Relaxed structures from a DFT study of cyclo[C(CH)CHCHCHCH] adsorbed on Ir(111)

They can include metastable forms and reference structures, such as a clean host or a free molecule. Learned potentials proposed many of the starting structures, and made any amorphous part.

A slab (C6H5Ir96), relaxed in rev-vdW-DF2 with the first 64 atoms held:
107
Lattice="10.9144 0 0 -5.4572 9.4522 0 0 0 27.5" pbc="T T F"
Ir 1.364 0.788 6
Ir 4.093 0.788 6
Ir 6.822 0.788 6
Ir 9.55 0.788 6
Ir 0 3.151 6
Ir 2.729 3.151 6
Ir 5.457 3.151 6
Ir 8.186 3.151 6
Ir -1.364 5.514 6
Ir 1.364 5.514 6
Ir 4.093 5.514 6
Ir 6.822 5.514 6
Ir -2.729 7.877 6
Ir 0 7.877 6
Ir 2.729 7.877 6
Ir 5.457 7.877 6
Ir 0 0 8.228
Ir 2.729 0 8.228
Ir 5.457 0 8.228
Ir 8.186 0 8.228
Ir -1.364 2.363 8.228
Ir 1.364 2.363 8.228
Ir 4.093 2.363 8.228
Ir 6.822 2.363 8.228
Ir -2.729 4.726 8.228
Ir 0 4.726 8.228
Ir 2.729 4.726 8.228
Ir 5.457 4.726 8.228
Ir -4.093 7.089 8.228
Ir -1.364 7.089 8.228
Ir 1.364 7.089 8.228
Ir 4.093 7.089 8.228
Ir 0 1.575 10.456
Ir 2.729 1.575 10.456
Ir 5.457 1.575 10.456
Ir 8.186 1.575 10.456
Ir -1.364 3.938 10.456
Ir 1.364 3.938 10.456
Ir 4.093 3.938 10.456
Ir 6.822 3.938 10.456
Ir -2.729 6.301 10.456
Ir 0 6.301 10.456
Ir 2.729 6.301 10.456
Ir 5.457 6.301 10.456
Ir -4.093 8.665 10.456
Ir -1.364 8.665 10.456
Ir 1.364 8.665 10.456
Ir 4.093 8.665 10.456
Ir 1.364 0.788 12.684
Ir 4.093 0.788 12.684
Ir 6.822 0.788 12.684
Ir 9.55 0.788 12.684
Ir 0 3.151 12.684
Ir 2.729 3.151 12.684
Ir 5.457 3.151 12.684
Ir 8.186 3.151 12.684
Ir -1.364 5.514 12.684
Ir 1.364 5.514 12.684
Ir 4.093 5.514 12.684
Ir 6.822 5.514 12.684
Ir -2.729 7.877 12.684
Ir 0 7.877 12.684
Ir 2.729 7.877 12.684
Ir 5.457 7.877 12.684
Ir 0.015 0.033 14.933
Ir 2.731 0.021 14.918
Ir 4.08 2.346 14.913
Ir -1.35 2.362 14.911
Ir 1.367 2.36 14.914
Ir 6.829 2.357 14.9
Ir -2.712 4.713 14.902
Ir 0.004 4.699 14.925
Ir 2.726 4.708 14.899
Ir 5.46 4.714 14.889
Ir -4.083 7.097 14.904
Ir -1.36 7.082 14.897
Ir 1.365 7.075 14.892
Ir 4.101 7.084 14.889
Ir -0.003 9.447 14.887
Ir 2.742 9.446 14.888
Ir 5.489 1.547 17.071
Ir 8.148 1.526 17.06
Ir 4.149 3.946 17.052
Ir 6.826 3.933 17.069
Ir 1.408 3.968 17.105
Ir -2.711 6.282 17.076
Ir 0.015 6.314 17.078
Ir 2.751 6.301 17.071
Ir 5.47 6.286 17.077
Ir -4.079 8.613 17.061
Ir -1.331 8.635 17.076
Ir 1.378 8.639 17.079
Ir 4.083 8.621 17.071
Ir -1.38 3.972 17.204
Ir -0.009 1.512 17.317
Ir 2.794 1.546 17.285
C -1.065 2.828 18.821
C 0.288 2.524 19.226
C 1.46 3.442 19.153
C 2.643 2.544 19.276
C 0.736 1.15 19.375
C 2.219 1.174 19.375
H 9.028 2.38 19.401
H 3.602 2.902 19.651
H 0.155 0.347 19.831
H 2.811 0.38 19.828
H 1.425 4.35 19.767

A slab (C6H5Ir96), relaxed in rev-vdW-DF2 with the first 64 atoms held:
107
Lattice="10.9144 0 0 -5.4572 9.4522 0 0 0 27.5" pbc="T T F"
Ir 1.364 0.788 6
Ir 4.093 0.788 6
Ir 6.822 0.788 6
Ir 9.55 0.788 6
Ir 0 3.151 6
Ir 2.729 3.151 6
Ir 5.457 3.151 6
Ir 8.186 3.151 6
Ir -1.364 5.514 6
Ir 1.364 5.514 6
Ir 4.093 5.514 6
Ir 6.822 5.514 6
Ir -2.729 7.877 6
Ir 0 7.877 6
Ir 2.729 7.877 6
Ir 5.457 7.877 6
Ir 0 0 8.228
Ir 2.729 0 8.228
Ir 5.457 0 8.228
Ir 8.186 0 8.228
Ir -1.364 2.363 8.228
Ir 1.364 2.363 8.228
Ir 4.093 2.363 8.228
Ir 6.822 2.363 8.228
Ir -2.729 4.726 8.228
Ir 0 4.726 8.228
Ir 2.729 4.726 8.228
Ir 5.457 4.726 8.228
Ir -4.093 7.089 8.228
Ir -1.364 7.089 8.228
Ir 1.364 7.089 8.228
Ir 4.093 7.089 8.228
Ir 0 1.575 10.456
Ir 2.729 1.575 10.456
Ir 5.457 1.575 10.456
Ir 8.186 1.575 10.456
Ir -1.364 3.938 10.456
Ir 1.364 3.938 10.456
Ir 4.093 3.938 10.456
Ir 6.822 3.938 10.456
Ir -2.729 6.301 10.456
Ir 0 6.301 10.456
Ir 2.729 6.301 10.456
Ir 5.457 6.301 10.456
Ir -4.093 8.665 10.456
Ir -1.364 8.665 10.456
Ir 1.364 8.665 10.456
Ir 4.093 8.665 10.456
Ir 1.364 0.788 12.684
Ir 4.093 0.788 12.684
Ir 6.822 0.788 12.684
Ir 9.55 0.788 12.684
Ir 0 3.151 12.684
Ir 2.729 3.151 12.684
Ir 5.457 3.151 12.684
Ir 8.186 3.151 12.684
Ir -1.364 5.514 12.684
Ir 1.364 5.514 12.684
Ir 4.093 5.514 12.684
Ir 6.822 5.514 12.684
Ir -2.729 7.877 12.684
Ir 0 7.877 12.684
Ir 2.729 7.877 12.684
Ir 5.457 7.877 12.684
Ir 5.463 0.006 14.905
Ir 1.36 2.346 14.894
Ir 4.101 2.355 14.891
Ir 6.829 2.375 14.911
Ir 9.543 2.35 14.903
Ir -0.004 4.721 14.894
Ir 2.734 4.723 14.89
Ir 5.472 4.732 14.915
Ir 8.177 4.727 14.916
Ir -4.088 7.085 14.901
Ir -1.364 7.089 14.88
Ir 1.363 7.096 14.887
Ir 4.095 7.096 14.9
Ir -2.735 9.431 14.904
Ir 5.459 9.425 14.928
Ir 2.761 9.44 14.95
Ir 2.647 6.285 17.045
Ir 0.008 1.592 17.075
Ir 2.735 1.555 17.069
Ir 5.466 1.591 17.086
Ir 8.185 1.598 17.096
Ir -1.321 3.899 17.085
Ir 1.374 3.916 17.077
Ir 4.072 3.878 17.063
Ir -2.656 6.251 17.137
Ir -0.008 6.297 17.067
Ir 5.338 6.262 17.095
Ir -4.054 8.652 17.127
Ir -1.343 8.655 17.068
Ir 1.346 8.666 17.081
Ir 6.825 3.994 17.277
Ir 4.066 8.667 17.333
C 7.252 5.525 18.776
C 6.216 6.568 19.053
C -4.419 8.054 19.137
C 4.792 6.377 19.209
C 4.142 7.71 19.349
C 5.173 8.701 19.332
H 7.828 5.1 19.611
H 4.331 5.457 19.568
H 10.533 0.238 19.779
H -3.577 8.384 19.759
H 3.184 7.837 19.854

A slab (C6H5Ir96), relaxed in rev-vdW-DF2 with the first 64 atoms held:
107
Lattice="10.9144 0 0 -5.4572 9.4522 0 0 0 27.5" pbc="T T F"
Ir 1.364 0.788 6
Ir 4.093 0.788 6
Ir 6.822 0.788 6
Ir 9.55 0.788 6
Ir 0 3.151 6
Ir 2.729 3.151 6
Ir 5.457 3.151 6
Ir 8.186 3.151 6
Ir -1.364 5.514 6
Ir 1.364 5.514 6
Ir 4.093 5.514 6
Ir 6.822 5.514 6
Ir -2.729 7.877 6
Ir 0 7.877 6
Ir 2.729 7.877 6
Ir 5.457 7.877 6
Ir 0 0 8.228
Ir 2.729 0 8.228
Ir 5.457 0 8.228
Ir 8.186 0 8.228
Ir -1.364 2.363 8.228
Ir 1.364 2.363 8.228
Ir 4.093 2.363 8.228
Ir 6.822 2.363 8.228
Ir -2.729 4.726 8.228
Ir 0 4.726 8.228
Ir 2.729 4.726 8.228
Ir 5.457 4.726 8.228
Ir -4.093 7.089 8.228
Ir -1.364 7.089 8.228
Ir 1.364 7.089 8.228
Ir 4.093 7.089 8.228
Ir 0 1.575 10.456
Ir 2.729 1.575 10.456
Ir 5.457 1.575 10.456
Ir 8.186 1.575 10.456
Ir -1.364 3.938 10.456
Ir 1.364 3.938 10.456
Ir 4.093 3.938 10.456
Ir 6.822 3.938 10.456
Ir -2.729 6.301 10.456
Ir 0 6.301 10.456
Ir 2.729 6.301 10.456
Ir 5.457 6.301 10.456
Ir -4.093 8.665 10.456
Ir -1.364 8.665 10.456
Ir 1.364 8.665 10.456
Ir 4.093 8.665 10.456
Ir 1.364 0.788 12.684
Ir 4.093 0.788 12.684
Ir 6.822 0.788 12.684
Ir 9.55 0.788 12.684
Ir 0 3.151 12.684
Ir 2.729 3.151 12.684
Ir 5.457 3.151 12.684
Ir 8.186 3.151 12.684
Ir -1.364 5.514 12.684
Ir 1.364 5.514 12.684
Ir 4.093 5.514 12.684
Ir 6.822 5.514 12.684
Ir -2.729 7.877 12.684
Ir 0 7.877 12.684
Ir 2.729 7.877 12.684
Ir 5.457 7.877 12.684
Ir 4.116 2.349 14.912
Ir 6.799 2.344 14.942
Ir 1.369 2.361 14.896
Ir 9.532 2.362 14.893
Ir -2.723 4.74 14.92
Ir -0.005 4.733 14.889
Ir 2.737 4.722 14.899
Ir 5.474 4.717 14.902
Ir -4.075 7.086 14.9
Ir -1.363 7.089 14.909
Ir 1.36 7.09 14.914
Ir 4.096 7.083 14.905
Ir 0.005 9.446 14.909
Ir 2.712 9.441 14.902
Ir 5.451 9.444 14.894
Ir -2.727 9.45 14.877
Ir 2.691 1.614 17.04
Ir 0.001 1.564 17.072
Ir 8.223 1.571 17.069
Ir -1.352 3.893 17.07
Ir 1.374 3.925 17.076
Ir 4.117 3.95 17.08
Ir 6.835 3.957 17.1
Ir 0.051 6.221 17.147
Ir 2.77 6.271 17.077
Ir 5.513 6.291 17.086
Ir 1.393 8.613 17.136
Ir -4.129 8.664 17.056
Ir -1.412 8.734 17.084
Ir 4.104 8.655 17.078
Ir 5.488 1.577 17.336
Ir -2.656 6.324 17.289
C -1.115 6.696 18.779
C -0.744 8.12 19.056
C 0.681 8.638 19.141
C -1.63 9.253 19.202
C 6.021 0.659 19.335
C 4.64 1.039 19.353
H -2.664 9.185 19.542
H -1.17 5.977 19.61
H 6.817 1.236 19.804
H 1.383 8.085 19.779
H 4.256 1.928 19.854

A slab (C6H5Ir96), relaxed in rev-vdW-DF2 with the first 64 atoms held:
107
Lattice="10.9144 0 0 -5.4572 9.4522 0 0 0 27.5" pbc="T T F"
Ir 1.364 0.788 6
Ir 4.093 0.788 6
Ir 6.822 0.788 6
Ir 9.55 0.788 6
Ir 0 3.151 6
Ir 2.729 3.151 6
Ir 5.457 3.151 6
Ir 8.186 3.151 6
Ir -1.364 5.514 6
Ir 1.364 5.514 6
Ir 4.093 5.514 6
Ir 6.822 5.514 6
Ir -2.729 7.877 6
Ir 0 7.877 6
Ir 2.729 7.877 6
Ir 5.457 7.877 6
Ir 0 0 8.228
Ir 2.729 0 8.228
Ir 5.457 0 8.228
Ir 8.186 0 8.228
Ir -1.364 2.363 8.228
Ir 1.364 2.363 8.228
Ir 4.093 2.363 8.228
Ir 6.822 2.363 8.228
Ir -2.729 4.726 8.228
Ir 0 4.726 8.228
Ir 2.729 4.726 8.228
Ir 5.457 4.726 8.228
Ir -4.093 7.089 8.228
Ir -1.364 7.089 8.228
Ir 1.364 7.089 8.228
Ir 4.093 7.089 8.228
Ir 0 1.575 10.456
Ir 2.729 1.575 10.456
Ir 5.457 1.575 10.456
Ir 8.186 1.575 10.456
Ir -1.364 3.938 10.456
Ir 1.364 3.938 10.456
Ir 4.093 3.938 10.456
Ir 6.822 3.938 10.456
Ir -2.729 6.301 10.456
Ir 0 6.301 10.456
Ir 2.729 6.301 10.456
Ir 5.457 6.301 10.456
Ir -4.093 8.665 10.456
Ir -1.364 8.665 10.456
Ir 1.364 8.665 10.456
Ir 4.093 8.665 10.456
Ir 1.364 0.788 12.684
Ir 4.093 0.788 12.684
Ir 6.822 0.788 12.684
Ir 9.55 0.788 12.684
Ir 0 3.151 12.684
Ir 2.729 3.151 12.684
Ir 5.457 3.151 12.684
Ir 8.186 3.151 12.684
Ir -1.364 5.514 12.684
Ir 1.364 5.514 12.684
Ir 4.093 5.514 12.684
Ir 6.822 5.514 12.684
Ir -2.729 7.877 12.684
Ir 0 7.877 12.684
Ir 2.729 7.877 12.684
Ir 5.457 7.877 12.684
Ir 0 0 14.888
Ir 4.107 2.341 14.908
Ir 6.814 2.348 14.901
Ir 1.369 2.355 14.903
Ir 9.541 2.359 14.891
Ir -2.726 4.723 14.898
Ir 2.722 4.721 14.894
Ir 5.456 4.712 14.89
Ir 0 4.755 14.93
Ir -4.085 7.09 14.89
Ir -1.353 7.099 14.933
Ir 1.351 7.089 14.91
Ir 4.085 7.082 14.892
Ir -2.696 9.435 14.925
Ir 0.011 9.438 14.92
Ir 2.719 9.442 14.899
Ir -0.019 1.566 17.076
Ir 2.675 1.593 17.073
Ir 8.193 1.569 17.071
Ir -1.377 3.908 17.069
Ir 1.37 3.909 17.077
Ir 6.816 3.915 17.076
Ir 4.091 3.95 17.081
Ir -2.777 6.267 17.06
Ir 2.775 6.269 17.064
Ir 5.461 6.287 17.072
Ir 1.42 8.644 17.1
Ir -4.14 8.654 17.07
Ir 4.109 8.654 17.068
Ir 5.464 1.611 17.187
Ir 0.016 6.232 17.291
Ir -1.427 8.633 17.296
C 4.619 0.8 18.81
C 0.961 8.365 19.145
C -0.426 8.914 19.198
C 0.782 6.892 19.282
H 3.854 1.303 19.422
C -0.614 6.567 19.37
C -1.382 7.835 19.356
H 1.573 6.249 19.67
H -1.002 5.66 19.833
H -2.371 7.935 19.806
H 1.724 8.859 19.759

A slab (C6H5Ir96), relaxed in rev-vdW-DF2 with the first 64 atoms held:
107
Lattice="10.9144 0 0 -5.4572 9.4522 0 0 0 27.5" pbc="T T F"
Ir 1.364 0.788 6
Ir 4.093 0.788 6
Ir 6.822 0.788 6
Ir 9.55 0.788 6
Ir 0 3.151 6
Ir 2.729 3.151 6
Ir 5.457 3.151 6
Ir 8.186 3.151 6
Ir -1.364 5.514 6
Ir 1.364 5.514 6
Ir 4.093 5.514 6
Ir 6.822 5.514 6
Ir -2.729 7.877 6
Ir 0 7.877 6
Ir 2.729 7.877 6
Ir 5.457 7.877 6
Ir 0 0 8.228
Ir 2.729 0 8.228
Ir 5.457 0 8.228
Ir 8.186 0 8.228
Ir -1.364 2.363 8.228
Ir 1.364 2.363 8.228
Ir 4.093 2.363 8.228
Ir 6.822 2.363 8.228
Ir -2.729 4.726 8.228
Ir 0 4.726 8.228
Ir 2.729 4.726 8.228
Ir 5.457 4.726 8.228
Ir -4.093 7.089 8.228
Ir -1.364 7.089 8.228
Ir 1.364 7.089 8.228
Ir 4.093 7.089 8.228
Ir 0 1.575 10.456
Ir 2.729 1.575 10.456
Ir 5.457 1.575 10.456
Ir 8.186 1.575 10.456
Ir -1.364 3.938 10.456
Ir 1.364 3.938 10.456
Ir 4.093 3.938 10.456
Ir 6.822 3.938 10.456
Ir -2.729 6.301 10.456
Ir 0 6.301 10.456
Ir 2.729 6.301 10.456
Ir 5.457 6.301 10.456
Ir -4.093 8.665 10.456
Ir -1.364 8.665 10.456
Ir 1.364 8.665 10.456
Ir 4.093 8.665 10.456
Ir 1.364 0.788 12.684
Ir 4.093 0.788 12.684
Ir 6.822 0.788 12.684
Ir 9.55 0.788 12.684
Ir 0 3.151 12.684
Ir 2.729 3.151 12.684
Ir 5.457 3.151 12.684
Ir 8.186 3.151 12.684
Ir -1.364 5.514 12.684
Ir 1.364 5.514 12.684
Ir 4.093 5.514 12.684
Ir 6.822 5.514 12.684
Ir -2.729 7.877 12.684
Ir 0 7.877 12.684
Ir 2.729 7.877 12.684
Ir 5.457 7.877 12.684
Ir 6.816 2.339 14.91
Ir 1.379 2.36 14.896
Ir 4.105 2.352 14.897
Ir 9.551 2.353 14.898
Ir -2.711 4.721 14.894
Ir 2.735 4.725 14.899
Ir 5.469 4.714 14.888
Ir 0.015 4.755 14.93
Ir -4.078 7.084 14.891
Ir -1.34 7.091 14.912
Ir 1.364 7.096 14.931
Ir 4.094 7.087 14.89
Ir -2.711 9.446 14.899
Ir -0.001 9.44 14.917
Ir 2.705 9.43 14.928
Ir -5.453 9.451 14.889
Ir 0.036 1.564 17.074
Ir 2.744 1.572 17.069
Ir 8.261 1.589 17.076
Ir -1.347 3.912 17.074
Ir 1.397 3.901 17.073
Ir 4.126 3.919 17.075
Ir 6.849 3.948 17.076
Ir -2.747 6.27 17.062
Ir 2.806 6.257 17.064
Ir 5.483 6.288 17.075
Ir 4.165 8.65 17.071
Ir -4.083 8.651 17.067
Ir -1.398 8.65 17.107
Ir 5.467 1.614 17.191
Ir 0.015 6.236 17.287
Ir 1.451 8.627 17.283
C 6.339 0.798 18.795
C -0.914 8.367 19.148
C 0.472 8.915 19.195
C -0.735 6.894 19.281
C 1.43 7.836 19.347
H 7.122 1.295 19.392
C 0.661 6.568 19.365
H -1.525 6.25 19.67
H 1.05 5.66 19.826
H 2.421 7.937 19.791
H -1.672 8.86 19.768
